Relaxed crystal structures

MoSi2 (Pnma), relaxed in r2SCAN:
{"group": "Pnma", "cell": {"a": 6.051, "b": 3.333, "c": 8.376}, "sites": [["Mo", "4c", 0.2514, 0.25, 0.3261], ["Si", "4c", 0.0669, 0.25, 0.621], ["Si", "4c", 0.135, 0.25, 0.0373]]}

Mo4Si7 (P-4c2), relaxed in r2SCAN:
{"group": "P-4c2", "cell": {"a": 5.829, "c": 18.667}, "sites": [["Mo", "2c", 0, 0, 0], ["Mo", "4i", 0.5, 0, 0.0651], ["Mo", "4h", 0.5, 0.5, 0.131], ["Mo", "4i", 0, 0.5, 0.1904], ["Mo", "2a", 0, 0, 0.25], ["Si", "8j", 0.1473, 0.179, 0.1172], ["Si", "8j", 0.3378, 0.8533, 0.1849], ["Si", "4e", 0.3476, 0.3476, 0.25], ["Si", "8j", 0.3543, 0.2069, 0.9543]]}
